Computed properties of Ca2TiSe4 (Cmmm)

This crystal was modelled from Ca2SnSe4 (Cmmm; itself a constructed crystal) by replacing Sn by Ti.

How was it computed?
VASP relaxed the cell in r2SCAN, with PBE PAW potentials (Ca_sv, Ti_sv, Se), a 500 eV cutoff, Gaussian smearing of 0.02 eV. That geometry also served for G0W0@r2SCAN (VASP). A copy was also relaxed with PBEsol (VASP).

Computing times, on virtual CPUs of a shared AMD EPYC server
Method | k-points | One run
r2SCAN (VASP) | 4×4×7 | 4.2 min on 1 CPU
PBEsol (VASP) | 4×4×7 | 2 min on 1 CPU
HSE06 (VASP) | 2×2×4 | 5.1 min on 4 CPUs
HSEsol (VASP) | 2×2×4 | 5.2 min on 4 CPUs
G0W0@r2SCAN (VASP) | 3×3×5 | 44 min on 16 CPUs
evGW@r2SCAN (VASP) | 2×2×4 | 20 min on 16 CPUs
G0W0+BSE (VASP) | 4×4×7 | 19 min on 16 CPUs
One run is the wall time to compute the 7-atom cell from scratch, at fixed geometry with those k-points, plus any analysis of its bands, orbitals and charges, which differs between methods. The time of a method with +BSE in its name includes its semilocal bands and screening, but not the run whose gap it borrows.

A machine-learned potential finds that this structure, once disturbed, distorts and gains at least 8 meV per atom. The G0W0@r2SCAN gap is rough, as its basis and k-mesh aren't fully converged. Optical values are for the mean permittivity over polarisations, from direct transitions, broadened by 0.1 eV or more, and lack excitons, local fields and phonons. They have a k-mesh of their own (6×6×12), which can leave them a few per cent off. For G0W0@r2SCAN they come from the transitions of r2SCAN, all moved by the difference between the direct gaps, which can jump by a few tenths of an eV where that gap changes its k-point or its bands. The onset of absorption is not the band gap. In tests on known crystals, it was typically 23% too low in PBEsol and 8% too low in r2SCAN.

Where are the atoms?
The crystal is orthorhombic (Cmmm). Its primitive cell in JSON:
{"lattice_angstrom": [[4.2545, -5.7648, 0.0], [4.2545, 5.7648, 0.0], [0.0, 0.0, 3.9042]], "species": ["Ca", "Ca", "Se", "Se", "Se", "Se", "Ti"], "fractional": [[0.0, 0.5, 0.0], [0.5, 0.0, 0.0], [0.2923, 0.2923, 0.0], [0.7077, 0.7077, 0.0], [0.7262, 0.2738, 0.5], [0.2738, 0.7262, 0.5], [0.5, 0.5, 0.5]]}

What does the calculation predict?
Method | Band gap (eV) | Formation energy (eV/atom) | Volume per atom (Å³) | Onset of strong absorption (10 per μm), in eV
r2SCAN | 0.63 | −1.806 | 27.36 | 1.56
G0W0@r2SCAN | 1.65 | n/a | n/a | 2.15
PBEsol | 0.24 | −1.554 | 26.45 | 1.26

In r2SCAN the gap is direct; the valence edge is mainly Se p; the conduction edge is mainly Ti d. evGW@r2SCAN tends to overestimate gaps. The self-consistent evGW@r2SCAN in the program VASP gives a band gap of 2.25 eV.

What is known of its stability?
At 0 K, PBEsol finds it unstable, with imaginary vibration at the zone centre (down to 150i cm⁻¹).